Relaxed crystal structures

MgGeO3 (C2/m), relaxed in r2SCAN:
{"group": "C2/m", "cell": {"a": 4.803, "b": 8.973, "c": 4.889, "beta": 105.42}, "sites": [["Mg", "4h", 0, 0.3491, 0.5], ["Ge", "4g", 0, 0.1587, 0], ["O", "4i", 0.2111, 0, 0.2228], ["O", "8j", 0.2497, 0.3029, 0.232]]}
